Relaxed surfaces of OTe15Ba16 (Im-3m)

Miller indices refer to the conventional cell with roughly a = 13.8 Å. A slab's termination, or an adsorbate's site, needn't be the most stable one. Unless it was free, the lattice is the bulk crystal's, which may come from another functional.

A (100) slab (32 Ba, 2 O and 30 Te atoms), relaxed in RPBE with the first 32 atoms held:
64
Lattice="14.1848 0 0 0 14.1848 0 0 0 26.7671" pbc="T T F"
Te 0 0 11.775
Ba 3.546 0 11.775
Te 7.092 0 11.775
Ba 10.639 0 11.775
Ba 0 3.546 11.775
Te 3.582 3.582 11.775
Te 10.603 3.582 11.775
Ba 7.092 3.875 11.775
Te 0 7.092 11.775
Ba 3.875 7.092 11.775
O 7.092 7.092 11.775
Ba 10.31 7.092 11.775
Ba 7.092 10.31 11.775
Ba 0 10.639 11.775
Te 3.582 10.603 11.775
Te 10.603 10.603 11.775
Ba 7.092 7.092 14.992
Ba 7.092 0 15.321
Ba 3.546 3.546 15.321
Ba 10.639 3.546 15.321
Te 7.092 3.582 15.285
Ba 0 7.092 15.321
Te 3.582 7.092 15.285
Te 10.603 7.092 15.285
Ba 3.546 10.639 15.321
Te 7.092 10.603 15.285
Ba 10.639 10.639 15.321
Te 3.511 0 15.357
Te 10.674 0 15.357
Te 0 3.511 15.357
Te 0 10.674 15.357
Ba 0 0 15.649
Te 3.553 0 8.182
Te 10.632 0 8.182
Te 0 3.553 8.182
Te 0 10.632 8.182
Ba 0 0 8.305
Ba 3.554 3.554 8.274
Te 7.092 3.601 8.294
Ba 10.631 3.554 8.274
Te 3.601 7.092 8.294
Te 10.584 7.092 8.294
Ba 3.554 10.631 8.274
Te 7.092 10.584 8.294
Ba 10.631 10.631 8.274
Ba 7.092 0 8.374
Ba 0 7.092 8.374
Ba 7.092 7.092 9.02
O 0 0 18.145
Ba 3.246 0 18.709
Ba 10.939 0 18.709
Ba 0 3.246 18.709
Te 7.092 7.092 18.744
Ba 0 10.939 18.709
Ba 7.092 3.513 18.779
Ba 3.513 7.092 18.779
Ba 10.672 7.092 18.779
Ba 7.092 10.672 18.779
Te 7.092 0 18.864
Te 0 7.092 18.864
Te 3.49 3.49 18.952
Te 10.695 3.49 18.952
Te 3.49 10.695 18.952
Te 10.695 10.695 18.952

A (100) slab (32 Ba, 2 O and 30 Te atoms), relaxed in RPBE with the first 47 atoms held:
64
Lattice="14.1848 0 0 0 14.1848 0 0 0 26.7671" pbc="T T F"
Te 3.553 0 6.932
Te 10.632 0 6.932
Te 0 3.553 6.932
Te 0 10.632 6.932
Ba 3.554 3.554 7.024
Te 7.092 3.601 7.044
Ba 10.631 3.554 7.024
Te 3.601 7.092 7.044
Te 10.584 7.092 7.044
Ba 3.554 10.631 7.024
Te 7.092 10.584 7.044
Ba 10.631 10.631 7.024
Ba 0 0 7.055
Ba 7.092 0 7.124
Ba 0 7.092 7.124
Ba 7.092 7.092 7.77
Te 0 0 10.525
Ba 3.546 0 10.525
Te 7.092 0 10.525
Ba 10.639 0 10.525
Ba 0 3.546 10.525
Te 3.582 3.582 10.525
Te 10.603 3.582 10.525
Ba 7.092 3.875 10.525
Te 0 7.092 10.525
Ba 3.875 7.092 10.525
O 7.092 7.092 10.525
Ba 10.31 7.092 10.525
Ba 7.092 10.31 10.525
Ba 0 10.639 10.525
Te 3.582 10.603 10.525
Te 10.603 10.603 10.525
Ba 7.092 7.092 13.742
Te 7.092 3.582 14.035
Te 3.582 7.092 14.035
Te 10.603 7.092 14.035
Te 7.092 10.603 14.035
Te 3.511 0 14.107
Ba 7.092 0 14.071
Te 10.674 0 14.107
Te 0 3.511 14.107
Ba 3.546 3.546 14.071
Ba 10.639 3.546 14.071
Ba 0 7.092 14.071
Ba 3.546 10.639 14.071
Ba 10.639 10.639 14.071
Te 0 10.674 14.107
Ba 0 0 14.584
O 0 0 17
Ba 3.311 0 17.488
Ba 10.874 0 17.488
Ba 0 3.311 17.488
Ba 7.092 3.528 17.528
Ba 3.528 7.092 17.528
Te 7.092 7.092 17.504
Ba 10.657 7.092 17.528
Ba 7.092 10.657 17.528
Ba 0 10.874 17.488
Te 7.092 0 17.63
Te 0 7.092 17.63
Te 3.502 3.502 17.709
Te 10.683 3.502 17.709
Te 3.502 10.683 17.709
Te 10.683 10.683 17.709

A (100) slab with H added as an adsorbate (32 Ba, 1 H, 2 O and 30 Te atoms, net moment 0.9 μB), relaxed in RPBE with the first 47 atoms held:
65
Lattice="14.1848 0 0 0 14.1848 0 0 0 26.7671" pbc="T T F"
Te 3.553 0 6.932
Te 10.632 0 6.932
Te 0 3.553 6.932
Te 0 10.632 6.932
Ba 3.554 3.554 7.024
Te 7.092 3.601 7.044
Ba 10.631 3.554 7.024
Te 3.601 7.092 7.044
Te 10.584 7.092 7.044
Ba 3.554 10.631 7.024
Te 7.092 10.584 7.044
Ba 10.631 10.631 7.024
Ba 0 0 7.055
Ba 7.092 0 7.124
Ba 0 7.092 7.124
Ba 7.092 7.092 7.77
Te 0 0 10.525
Ba 3.546 0 10.525
Te 7.092 0 10.525
Ba 10.639 0 10.525
Ba 0 3.546 10.525
Te 3.582 3.582 10.525
Te 10.603 3.582 10.525
Ba 7.092 3.875 10.525
Te 0 7.092 10.525
Ba 3.875 7.092 10.525
O 7.092 7.092 10.525
Ba 10.31 7.092 10.525
Ba 7.092 10.31 10.525
Ba 0 10.639 10.525
Te 3.582 10.603 10.525
Te 10.603 10.603 10.525
Ba 7.092 7.092 13.742
Te 7.092 3.582 14.035
Te 3.582 7.092 14.035
Te 10.603 7.092 14.035
Te 7.092 10.603 14.035
Te 3.511 0 14.107
Ba 7.092 0 14.071
Te 10.674 0 14.107
Te 0 3.511 14.107
Ba 3.546 3.546 14.071
Ba 10.639 3.546 14.071
Ba 0 7.092 14.071
Ba 3.546 10.639 14.071
Ba 10.639 10.639 14.071
Te 0 10.674 14.107
Ba 14.146 14.147 14.369
O 13.407 13.409 16.958
Ba 7.181 3.603 17.521
Te 7.12 7.119 17.501
Ba 10.642 7.097 17.526
Ba 3.603 7.181 17.521
Ba 7.098 10.641 17.526
Ba 14.103 10.835 17.528
H 14.003 14.008 17.46
Ba 10.838 14.103 17.527
Te 7.202 0.035 17.649
Ba 3.772 0.102 17.582
Ba 0.102 3.769 17.582
Te 0.035 7.2 17.649
Te 10.77 3.518 17.688
Te 3.628 3.627 17.684
Te 10.595 10.595 17.709
Te 3.519 10.769 17.688

A (100) slab (32 Ba, 2 O and 30 Te atoms), relaxed in RPBE with the first 47 atoms held:
64
Lattice="14.1848 0 0 0 14.1848 0 0 0 26.7671" pbc="T T F"
Te 3.553 0 6.932
Te 10.632 0 6.932
Te 0 3.553 6.932
Te 0 10.632 6.932
Ba 3.554 3.554 7.024
Te 7.092 3.601 7.044
Ba 10.631 3.554 7.024
Te 3.601 7.092 7.044
Te 10.584 7.092 7.044
Ba 3.554 10.631 7.024
Te 7.092 10.584 7.044
Ba 10.631 10.631 7.024
Ba 0 0 7.055
Ba 7.092 0 7.124
Ba 0 7.092 7.124
Ba 7.092 7.092 7.77
Te 0 0 10.525
Ba 3.546 0 10.525
Te 7.092 0 10.525
Ba 10.639 0 10.525
Ba 0 3.546 10.525
Te 3.582 3.582 10.525
Te 10.603 3.582 10.525
Ba 7.092 3.875 10.525
Te 0 7.092 10.525
Ba 3.875 7.092 10.525
O 7.092 7.092 10.525
Ba 10.31 7.092 10.525
Ba 7.092 10.31 10.525
Ba 0 10.639 10.525
Te 3.582 10.603 10.525
Te 10.603 10.603 10.525
Ba 7.092 7.092 13.742
Te 7.092 3.582 14.035
Te 3.582 7.092 14.035
Te 10.603 7.092 14.035
Te 7.092 10.603 14.035
Te 3.511 0 14.107
Ba 7.092 0 14.071
Te 10.674 0 14.107
Te 0 3.511 14.107
Ba 3.546 3.546 14.071
Ba 10.639 3.546 14.071
Ba 0 7.092 14.071
Ba 3.546 10.639 14.071
Ba 10.639 10.639 14.071
Te 0 10.674 14.107
Ba 14.102 14.102 14.576
O 13.453 13.453 16.923
Ba 3.907 0.028 17.527
Ba 7.187 3.575 17.523
Ba 0.028 3.907 17.527
Te 7.088 7.088 17.502
Ba 10.635 7.126 17.527
Ba 3.575 7.187 17.523
Ba 7.126 10.635 17.527
Ba 14.071 11.125 17.495
Ba 11.126 14.071 17.495
Te 7.233 0.026 17.647
Te 0.026 7.233 17.647
Te 3.525 3.525 17.718
Te 10.771 3.541 17.706
Te 10.59 10.59 17.727
Te 3.541 10.771 17.707
